Relaxed structures: amorphous GaTaO4 on 4H-SiC

The learned potential PET-MAD made the insulator by melting and quenching. DFT then relaxed each cell, the stacks only partly.

A periodic stack with two interfaces, and hydrogen caps where the channel is cut (C120Ga17H24O80Si120Ta17), relaxed in r2SCAN:
378
Lattice="9.2284 5.328 0 -9.2284 5.328 0 0 0 45.324" pbc="T T T"
Si -1.516 2.631 0.011
Si 1.543 2.637 -0.004
Si -9.188 5.319 0.011
Si -6.13 5.297 0.008
Si -3.098 5.275 0.014
Si -0.027 5.32 0.043
Si 3.101 5.341 0.012
Si 1.526 7.991 0.021
Si 4.599 7.996 0.011
Si -1.523 7.991 0.064
C -1.547 4.406 0.626
C 1.545 4.434 0.578
C 4.63 4.417 0.577
C 7.7 4.451 0.593
C -6.137 7.089 0.587
C -3.055 7.071 0.614
C 3.066 7.109 0.637
C 6.149 7.087 0.574
C 1.55 9.754 0.639
C 0.012 1.755 0.655
C -4.617 4.424 0.675
C 0.01 7.098 0.665
Si 0.002 1.769 2.524
Si -4.615 4.437 2.532
Si -1.543 4.431 2.517
Si 1.541 4.437 2.499
Si 4.62 4.434 2.486
Si 7.69 4.447 2.502
Si -6.148 7.101 2.494
Si -3.074 7.095 2.508
Si 0.005 7.103 2.534
Si 3.073 7.108 2.52
Si 6.151 7.098 2.491
Si 1.54 9.765 2.522
C -1.538 0.888 3.142
C 1.538 0.888 3.142
C -6.152 3.552 3.142
C -3.076 3.552 3.142
C 0 3.552 3.142
C 3.076 3.552 3.142
C 6.152 3.552 3.142
C -4.614 6.216 3.142
C -1.538 6.216 3.142
C 1.538 6.216 3.142
C 4.614 6.216 3.142
C 0 8.88 3.142
Si -1.538 0.888 5.036
Si 1.538 0.888 5.036
Si -6.152 3.552 5.036
Si -3.076 3.552 5.036
Si 0 3.552 5.036
Si 3.076 3.552 5.036
Si 6.152 3.552 5.036
Si -4.614 6.216 5.036
Si -1.538 6.216 5.036
Si 1.538 6.216 5.036
Si 4.614 6.216 5.036
Si 0 8.88 5.036
C -3.076 1.776 5.666
C 0 1.776 5.666
C 3.076 1.776 5.666
C -7.69 4.44 5.666
C -4.614 4.44 5.666
C -1.538 4.44 5.666
C 1.538 4.44 5.666
C 4.614 4.44 5.666
C 7.69 4.44 5.666
C -3.076 7.104 5.666
C 0 7.104 5.666
C 3.076 7.104 5.666
Si -3.076 1.776 7.554
Si 0 1.776 7.554
Si 3.076 1.776 7.554
Si -7.69 4.44 7.554
Si -4.614 4.44 7.554
Si -1.538 4.44 7.554
Si 1.538 4.44 7.554
Si 4.614 4.44 7.554
Si 7.69 4.44 7.554
Si -3.076 7.104 7.554
Si 0 7.104 7.554
Si 3.076 7.104 7.554
C 0 0 8.178
C -4.614 2.664 8.178
C -1.538 2.664 8.178
C 1.538 2.664 8.178
C 4.614 2.664 8.178
C -6.152 5.328 8.178
C -3.076 5.328 8.178
C 0 5.328 8.178
C 3.076 5.328 8.178
C 6.152 5.328 8.178
C -1.538 7.992 8.178
C 1.538 7.992 8.178
Si 0 0 10.071
Si -4.614 2.664 10.071
Si -1.538 2.664 10.071
Si 1.538 2.664 10.071
Si 4.614 2.664 10.071
Si -6.152 5.328 10.071
Si -3.076 5.328 10.071
Si 0 5.328 10.071
Si 3.076 5.328 10.071
Si 6.152 5.328 10.071
Si -1.538 7.992 10.071
Si 1.538 7.992 10.071
C -3.076 1.776 10.702
C 0 1.776 10.702
C 3.076 1.776 10.702
C -7.69 4.44 10.702
C -4.614 4.44 10.702
C -1.538 4.44 10.702
C 1.538 4.44 10.702
C 4.614 4.44 10.702
C 7.69 4.44 10.702
C -3.076 7.104 10.702
C 0 7.104 10.702
C 3.076 7.104 10.702
H -3.076 1.776 11.772
H 0 1.776 11.772
H 3.076 1.776 11.772
H -7.69 4.44 11.772
H -4.614 4.44 11.772
H -1.538 4.44 11.772
H 1.538 4.44 11.772
H 4.614 4.44 11.772
H 7.69 4.44 11.772
H -3.076 7.104 11.772
H 0 7.104 11.772
H 3.076 7.104 11.772
H -3.076 1.776 15.632
H 0 1.776 15.632
H 3.076 1.776 15.632
H -7.69 4.44 15.632
H -4.614 4.44 15.632
H -1.538 4.44 15.632
H 1.538 4.44 15.632
H 4.614 4.44 15.632
H 7.69 4.44 15.632
H -3.076 7.104 15.632
H 0 7.104 15.632
H 3.076 7.104 15.632
C -3.076 1.776 16.702
C 0 1.776 16.702
C 3.076 1.776 16.702
C -7.69 4.44 16.702
C -4.614 4.44 16.702
C -1.538 4.44 16.702
C 1.538 4.44 16.702
C 4.614 4.44 16.702
C 7.69 4.44 16.702
C -3.076 7.104 16.702
C 0 7.104 16.702
C 3.076 7.104 16.702
Si 0 0 17.333
Si -4.614 2.664 17.333
Si -1.538 2.664 17.333
Si 1.538 2.664 17.333
Si 4.614 2.664 17.333
Si -6.152 5.328 17.333
Si -3.076 5.328 17.333
Si 0 5.328 17.333
Si 3.076 5.328 17.333
Si 6.152 5.328 17.333
Si -1.538 7.992 17.333
Si 1.538 7.992 17.333
C 0 0 19.227
C -4.614 2.664 19.227
C -1.538 2.664 19.227
C 1.538 2.664 19.227
C 4.614 2.664 19.227
C -6.152 5.328 19.227
C -3.076 5.328 19.227
C 0 5.328 19.227
C 3.076 5.328 19.227
C 6.152 5.328 19.227
C -1.538 7.992 19.227
C 1.538 7.992 19.227
Si -3.076 1.776 19.85
Si 0 1.776 19.85
Si 3.076 1.776 19.85
Si -7.69 4.44 19.85
Si -4.614 4.44 19.85
Si -1.538 4.44 19.85
Si 1.538 4.44 19.85
Si 4.614 4.44 19.85
Si 7.69 4.44 19.85
Si -3.076 7.104 19.85
Si 0 7.104 19.85
Si 3.076 7.104 19.85
C -3.076 1.776 21.738
C 0 1.776 21.738
C 3.076 1.776 21.738
C -7.69 4.44 21.738
C -4.614 4.44 21.738
C -1.538 4.44 21.738
C 1.538 4.44 21.738
C 4.614 4.44 21.738
C 7.69 4.44 21.738
C -3.076 7.104 21.738
C 0 7.104 21.738
C 3.076 7.104 21.738
Si -1.538 0.888 22.369
Si 1.538 0.888 22.369
Si -6.152 3.552 22.369
Si -3.076 3.552 22.369
Si 0 3.552 22.369
Si 3.076 3.552 22.369
Si 6.152 3.552 22.369
Si -4.614 6.216 22.369
Si -1.538 6.216 22.369
Si 1.538 6.216 22.369
Si 4.614 6.216 22.369
Si 0 8.88 22.369
C -1.538 0.888 24.262
C 1.538 0.888 24.262
C -6.152 3.552 24.262
C -3.076 3.552 24.262
C 0 3.552 24.262
C 3.076 3.552 24.262
C 6.152 3.552 24.262
C -4.614 6.216 24.262
C -1.538 6.216 24.262
C 1.538 6.216 24.262
C 4.614 6.216 24.262
C 0 8.88 24.262
Si -3.078 1.78 24.904
Si -0.002 1.78 24.877
Si 3.076 1.778 24.888
Si -4.615 4.436 24.878
Si -1.542 4.442 24.881
Si 1.53 4.446 24.899
Si 4.613 4.442 24.894
Si 7.693 4.441 24.894
Si -3.077 7.106 24.906
Si 0.002 7.106 24.903
Si 3.081 7.101 24.881
Si 1.536 9.764 24.912
C -4.629 4.439 26.746
C -1.562 4.457 26.749
C -3.077 1.796 26.811
C -0.01 1.796 26.756
C 3.068 1.79 26.775
C 1.507 4.463 26.804
C 4.609 4.452 26.778
C 7.693 4.454 26.786
C -3.081 7.113 26.831
C 0.001 7.123 26.798
C 3.088 7.1 26.753
C 1.533 9.766 26.841
Si -0.008 0.032 27.396
Si -4.63 2.674 27.411
Si -1.538 2.703 27.384
Si 1.521 2.676 27.36
Si 4.603 2.684 27.429
Si -6.141 5.342 27.388
Si -3.104 5.312 27.372
Si 3.065 5.34 27.371
Si 6.151 5.338 27.419
Si -1.528 8.015 27.403
Si 1.564 7.958 27.431
Si -0.063 5.358 27.453
O -0.022 0.264 29.035
O 1.523 2.683 29.038
O -1.398 2.824 29.036
O -3.176 5.143 29.029
O -5.968 5.337 29.019
O 6.202 5.288 29.012
O 1.755 7.739 29.037
O 4.51 2.733 29.066
O 3.035 5.304 29.055
O -0.298 5.427 29.051
O 4.48 8.047 29.062
O -1.512 8.08 29.062
Ga 3.071 3.516 29.806
Ga -1.599 4.601 30.107
Ta -0.075 1.723 30.26
Ta -4.775 4.609 30.326
Ta 3.013 7.051 30.387
Ga 6.164 5.709 30.733
Ta -1.414 7.983 30.911
O -0.133 3.72 31.101
O 4.515 6.227 31.167
O 3.267 8.733 31.22
O -1.533 1.216 31.305
O -3.073 3.994 31.287
O -1.8 6.234 31.404
O 0.293 8.383 31.384
O 1.241 1.288 31.454
O 2.775 3.749 31.56
O -4.687 5.91 31.614
O 1.754 6.277 31.639
O 6.81 4.136 31.657
Ta 1.18 4.37 32.288
Ta -3.279 5.176 32.969
Ga 0.764 7.455 33.01
Ga 7.866 4.633 33.246
Ga 1.213 1.342 33.294
O -1.021 8.084 33.477
O 0.903 3.152 33.651
O -1.745 4.514 33.725
O 0.646 5.67 33.714
O -0.104 0.345 33.916
O -6.305 6.598 33.907
O -4.419 4.219 34.033
O -3.493 6.892 34.074
O 1.793 8.11 34.344
O 6.606 4.585 34.594
O 3.54 3.966 34.743
Ta -5.135 7.535 34.923
Ga -0.44 4.824 34.987
O 4.436 6.861 35.044
Ga -1.771 7.999 35.219
Ga 6.072 6.04 35.535
Ga -4.361 3.326 35.633
Ga 3.411 5.469 35.76
O -1.299 6.203 35.898
O -2.663 2.468 36.035
O -0.226 8.677 36.092
Ta 1.471 7.976 36.182
O -0.15 3.549 36.282
O 1.809 6.103 36.27
O -6.146 3.699 36.565
O -5.737 6.912 36.558
O -3.127 7.987 36.619
O -3.901 4.845 36.908
O 4.87 5.112 36.922
O 7.481 5.757 37.117
Ga -2.662 6.195 37.139
Ta -1.115 2.401 37.345
Ga -5.636 5.294 37.382
Ta 6.389 4.507 37.99
O 1.015 7.697 38.269
O 0.273 1.553 38.448
O -1.837 3.388 38.654
O -1.523 8.684 38.71
O -2.086 6.213 38.872
O -6.423 5.599 38.965
Ta -0.362 7.363 39.386
O 6.042 5.347 39.541
O 2.436 3.126 39.567
Ta 1.648 1.496 39.716
O 0.034 5.364 39.793
Ga -1.781 4.718 39.981
Ga 1.592 4.564 40.564
O 3.235 5.347 40.887
O 0.05 8.218 41.025
O 0.439 3.045 41.145
O -2.93 3.902 41.153
O 6.006 3.53 41.377
O -1.326 0.788 41.514
O -7.864 5.926 41.452
O -4.685 5.945 41.527
Ta 6.202 5.37 41.635
O -1.874 6.411 41.57
O 4.998 6.81 41.611
O 3.093 8.733 41.671
O 1.304 6.187 41.883
Ta 3.155 6.728 42.234
Ga -3.615 7.294 42.169
Ta -4.344 4.284 42.299
Ta 0.007 1.837 42.53
Ta -0.372 6.942 42.543
Ga -7.479 4.453 42.644
O 6.2 5.288 43.587
O 1.418 8.049 43.64
O -1.345 2.529 43.69
O 1.387 2.544 43.691
O -4.748 2.742 43.701
O -6.094 5.122 43.7
O -3.262 5.098 43.706
O -8.978 5.367 43.666
O 3.19 5.546 43.716
O -4.477 7.858 43.663
O -1.396 8.007 43.744
O -0.207 5.463 43.754
Si 6.156 5.31 45.227
Si -4.58 7.952 45.258

A periodic stack with two interfaces, and hydrogen caps where the channel is cut (C120Ga17H24O80Si120Ta17), relaxed in r2SCAN:
378
Lattice="9.2284 5.328 0 -9.2284 5.328 0 0 0 46.0682" pbc="T T T"
Si -1.538 7.955 0.028
Si 4.605 7.976 0.048
Si -0.016 5.313 0.113
Si 3.055 5.328 0.074
Si 1.542 7.979 0.053
C 0.001 1.748 0.467
C 3.052 1.795 0.588
C -7.671 4.44 0.605
C -4.631 4.433 0.638
C -1.563 4.417 0.634
C 4.597 4.415 0.619
C -3.088 7.074 0.587
C 6.144 7.059 0.615
C -1.531 9.743 0.61
C 1.527 4.446 0.705
C -0.008 7.098 0.668
C 3.075 7.1 0.651
Si 0.003 1.766 2.455
Si 3.069 1.783 2.491
Si -7.686 4.444 2.501
Si -4.618 4.441 2.515
Si -1.547 4.434 2.518
Si 1.539 4.437 2.546
Si 4.61 4.432 2.513
Si -3.078 7.095 2.502
Si -0.002 7.105 2.537
Si 3.076 7.105 2.532
Si 6.153 7.092 2.506
Si -1.532 9.766 2.502
C -1.538 0.888 3.142
C 1.538 0.888 3.142
C -6.152 3.552 3.142
C -3.076 3.552 3.142
C 0 3.552 3.142
C 3.076 3.552 3.142
C 6.152 3.552 3.142
C -4.614 6.216 3.142
C -1.538 6.216 3.142
C 1.538 6.216 3.142
C 4.614 6.216 3.142
C 0 8.88 3.142
Si -1.538 0.888 5.036
Si 1.538 0.888 5.036
Si -6.152 3.552 5.036
Si -3.076 3.552 5.036
Si 0 3.552 5.036
Si 3.076 3.552 5.036
Si 6.152 3.552 5.036
Si -4.614 6.216 5.036
Si -1.538 6.216 5.036
Si 1.538 6.216 5.036
Si 4.614 6.216 5.036
Si 0 8.88 5.036
C -3.076 1.776 5.666
C 0 1.776 5.666
C 3.076 1.776 5.666
C -7.69 4.44 5.666
C -4.614 4.44 5.666
C -1.538 4.44 5.666
C 1.538 4.44 5.666
C 4.614 4.44 5.666
C 7.69 4.44 5.666
C -3.076 7.104 5.666
C 0 7.104 5.666
C 3.076 7.104 5.666
Si -3.076 1.776 7.554
Si 0 1.776 7.554
Si 3.076 1.776 7.554
Si -7.69 4.44 7.554
Si -4.614 4.44 7.554
Si -1.538 4.44 7.554
Si 1.538 4.44 7.554
Si 4.614 4.44 7.554
Si 7.69 4.44 7.554
Si -3.076 7.104 7.554
Si 0 7.104 7.554
Si 3.076 7.104 7.554
C 0 0 8.178
C -4.614 2.664 8.178
C -1.538 2.664 8.178
C 1.538 2.664 8.178
C 4.614 2.664 8.178
C -6.152 5.328 8.178
C -3.076 5.328 8.178
C 0 5.328 8.178
C 3.076 5.328 8.178
C 6.152 5.328 8.178
C -1.538 7.992 8.178
C 1.538 7.992 8.178
Si 0 0 10.071
Si -4.614 2.664 10.071
Si -1.538 2.664 10.071
Si 1.538 2.664 10.071
Si 4.614 2.664 10.071
Si -6.152 5.328 10.071
Si -3.076 5.328 10.071
Si 0 5.328 10.071
Si 3.076 5.328 10.071
Si 6.152 5.328 10.071
Si -1.538 7.992 10.071
Si 1.538 7.992 10.071
C -3.076 1.776 10.702
C 0 1.776 10.702
C 3.076 1.776 10.702
C -7.69 4.44 10.702
C -4.614 4.44 10.702
C -1.538 4.44 10.702
C 1.538 4.44 10.702
C 4.614 4.44 10.702
C 7.69 4.44 10.702
C -3.076 7.104 10.702
C 0 7.104 10.702
C 3.076 7.104 10.702
H -3.076 1.776 11.772
H 0 1.776 11.772
H 3.076 1.776 11.772
H -7.69 4.44 11.772
H -4.614 4.44 11.772
H -1.538 4.44 11.772
H 1.538 4.44 11.772
H 4.614 4.44 11.772
H 7.69 4.44 11.772
H -3.076 7.104 11.772
H 0 7.104 11.772
H 3.076 7.104 11.772
H -3.076 1.776 15.632
H 0 1.776 15.632
H 3.076 1.776 15.632
H -7.69 4.44 15.632
H -4.614 4.44 15.632
H -1.538 4.44 15.632
H 1.538 4.44 15.632
H 4.614 4.44 15.632
H 7.69 4.44 15.632
H -3.076 7.104 15.632
H 0 7.104 15.632
H 3.076 7.104 15.632
C -3.076 1.776 16.702
C 0 1.776 16.702
C 3.076 1.776 16.702
C -7.69 4.44 16.702
C -4.614 4.44 16.702
C -1.538 4.44 16.702
C 1.538 4.44 16.702
C 4.614 4.44 16.702
C 7.69 4.44 16.702
C -3.076 7.104 16.702
C 0 7.104 16.702
C 3.076 7.104 16.702
Si 0 0 17.333
Si -4.614 2.664 17.333
Si -1.538 2.664 17.333
Si 1.538 2.664 17.333
Si 4.614 2.664 17.333
Si -6.152 5.328 17.333
Si -3.076 5.328 17.333
Si 0 5.328 17.333
Si 3.076 5.328 17.333
Si 6.152 5.328 17.333
Si -1.538 7.992 17.333
Si 1.538 7.992 17.333
C 0 0 19.227
C -4.614 2.664 19.227
C -1.538 2.664 19.227
C 1.538 2.664 19.227
C 4.614 2.664 19.227
C -6.152 5.328 19.227
C -3.076 5.328 19.227
C 0 5.328 19.227
C 3.076 5.328 19.227
C 6.152 5.328 19.227
C -1.538 7.992 19.227
C 1.538 7.992 19.227
Si -3.076 1.776 19.85
Si 0 1.776 19.85
Si 3.076 1.776 19.85
Si -7.69 4.44 19.85
Si -4.614 4.44 19.85
Si -1.538 4.44 19.85
Si 1.538 4.44 19.85
Si 4.614 4.44 19.85
Si 7.69 4.44 19.85
Si -3.076 7.104 19.85
Si 0 7.104 19.85
Si 3.076 7.104 19.85
C -3.076 1.776 21.738
C 0 1.776 21.738
C 3.076 1.776 21.738
C -7.69 4.44 21.738
C -4.614 4.44 21.738
C -1.538 4.44 21.738
C 1.538 4.44 21.738
C 4.614 4.44 21.738
C 7.69 4.44 21.738
C -3.076 7.104 21.738
C 0 7.104 21.738
C 3.076 7.104 21.738
Si -1.538 0.888 22.369
Si 1.538 0.888 22.369
Si -6.152 3.552 22.369
Si -3.076 3.552 22.369
Si 0 3.552 22.369
Si 3.076 3.552 22.369
Si 6.152 3.552 22.369
Si -4.614 6.216 22.369
Si -1.538 6.216 22.369
Si 1.538 6.216 22.369
Si 4.614 6.216 22.369
Si 0 8.88 22.369
C -1.538 0.888 24.262
C 1.538 0.888 24.262
C -6.152 3.552 24.262
C -3.076 3.552 24.262
C 0 3.552 24.262
C 3.076 3.552 24.262
C 6.152 3.552 24.262
C -4.614 6.216 24.262
C -1.538 6.216 24.262
C 1.538 6.216 24.262
C 4.614 6.216 24.262
C 0 8.88 24.262
Si 0.003 1.778 24.875
Si 3.072 1.775 24.871
Si -7.691 4.439 24.881
Si -4.616 4.434 24.93
Si -1.536 4.446 24.893
Si 1.539 4.442 24.861
Si 4.622 4.438 24.904
Si 7.693 4.441 24.884
Si -3.076 7.105 24.905
Si 0.002 7.108 24.895
Si 3.079 7.11 24.92
Si 6.152 7.1 24.899
C 3.061 1.785 26.749
C 1.552 4.454 26.724
C -3.061 1.768 26.783
C 0.013 1.797 26.761
C 4.635 4.437 26.83
C -7.692 4.455 26.754
C -1.524 4.461 26.785
C -3.078 7.115 26.806
C 0.01 7.124 26.781
C 3.089 7.123 26.839
C -1.521 9.776 26.762
C -4.617 4.437 26.877
Si 1.539 2.703 27.338
Si 0.008 0.02 27.354
Si -1.531 2.68 27.375
Si -6.186 5.348 27.386
Si -3.054 5.343 27.445
Si 3.082 5.335 27.369
Si 6.197 5.323 27.417
Si 0.03 5.358 27.357
Si -4.638 7.967 27.405
Si -1.523 8.005 27.419
Si 1.535 8.029 27.452
Si 4.66 7.959 27.525
O 0.007 0.088 29.027
O -1.501 2.644 28.997
O 1.513 2.804 29.05
O 2.966 5.216 29.008
O -2.943 5.379 29.046
O 0.278 5.366 28.994
O -6.434 5.52 29.045
O -4.899 7.783 29.037
O -1.491 8.08 29.029
O 6.337 5.29 29.097
O 4.833 7.813 29.14
O 1.504 8.194 29.06
Ga -0.156 2.047 30.081
Ga -1.669 9.504 30.118
Ga 1.292 9.675 30.104
Ta 1.579 4.763 30.216
Ga 5.888 6.808 30.277
Ta -6.107 7.025 30.332
Ga -3.115 5.326 30.771
O -1.578 1.223 31.122
O 1.328 1.242 31.085
O 0.051 3.827 31.111
O 3.067 3.506 31.186
O -4.797 6.096 31.31
O -6.629 4.032 31.385
O -2.804 8.725 31.434
O -0.224 9.636 31.356
O 4.844 5.929 31.509
O 1.829 6.106 31.526
O -3.464 3.685 31.642
Ga 4.775 4.199 31.867
O -1.951 5.924 32.08
Ta -5.194 3.921 32.466
Ta -0.414 0.535 32.676
Ga -2.534 7.591 32.881
Ta -0.854 4.228 32.952
O -0.428 2.419 33.231
O 3.627 7.643 33.319
O 4.972 3.042 33.417
Ta 2.22 6.341 33.369
O 0.555 5.137 33.615
O -8.242 5.269 33.754
O -5.301 5.109 33.888
O 7.495 5.495 33.912
O 3.224 5.032 34.153
O 1.183 7.595 34.361
O -1.995 4.405 34.452
O -1.674 7.397 34.484
Ga 3.71 3.351 34.702
Ga -6.787 5.744 34.716
O 2.217 2.273 34.785
Ga -2.165 5.888 35.462
Ga 7.98 5.883 35.661
Ta 0.079 7.903 35.867
O -0.735 9.502 36.124
O 0.004 1.686 36.352
O -3.704 6.062 36.396
O 3.701 3.143 36.562
O -6.841 5.646 36.557
O -0.7 6.306 36.651
Ta 1.664 2.382 36.828
O 6.598 6.034 36.845
O 1.004 4.181 37.059
O 1.405 8.136 37.106
Ga -4.305 7.474 37.465
O -5.014 3.52 37.673
Ga -6.698 4.125 37.706
Ga -3.854 4.807 37.884
O -2.98 8.572 37.948
O -2.09 4.691 38.171
Ta -0.26 4.985 38.262
Ta 6.662 4.979 38.359
O 2.141 2.154 38.615
O -4.594 6.281 38.857
O 8.329 4.835 39.105
O -0.197 3.393 39.352
O -7.187 4.853 39.36
O 5.385 5.68 39.513
O 0.375 6.184 39.496
Ga -6.191 6.37 39.795
O 3.057 7.245 40.134
Ga 0.448 10.108 40.321
Ga 1.39 6.929 40.924
Ta -0.282 2.791 41.104
Ta 4.289 6.159 41.055
O 0.093 1.001 41.204
O 0.915 8.777 41.476
O -6.061 6.65 41.58
O -1.842 3.403 41.847
O 1.055 3.683 41.939
O 4.902 4.446 41.885
O 2.615 5.641 41.932
O 5.306 7.243 42.097
O -4.385 4.57 42.216
O -1.514 9.233 42.244
O -3.399 7.181 42.33
O 0.408 6.589 42.515
Ta -4.895 6.193 42.976
Ta 6.049 3.62 43.064
Ta -3.26 3.374 43.27
Ta 0.039 8.512 43.273
Ta 1.468 4.898 43.408
O 0.055 10.177 44.335
O -1.812 2.756 44.412
O 1.583 3.122 44.385
O 6.119 5.008 44.436
O -3.226 5.134 44.382
O -6.035 5.508 44.406
O -4.55 7.902 44.378
O -1.502 7.926 44.42
O -4.563 2.69 44.483
O 2.934 5.391 44.504
O 1.426 7.949 44.493
O 0.013 5.29 44.554
Si -1.575 2.648 46.033
Si 1.536 2.737 45.983
Si -6.145 5.348 46.041
Si -3.1 5.282 46.042
Si -4.631 7.973 46.043
Si 0.015 10.572 45.958
Si 6.142 5.268 46.056
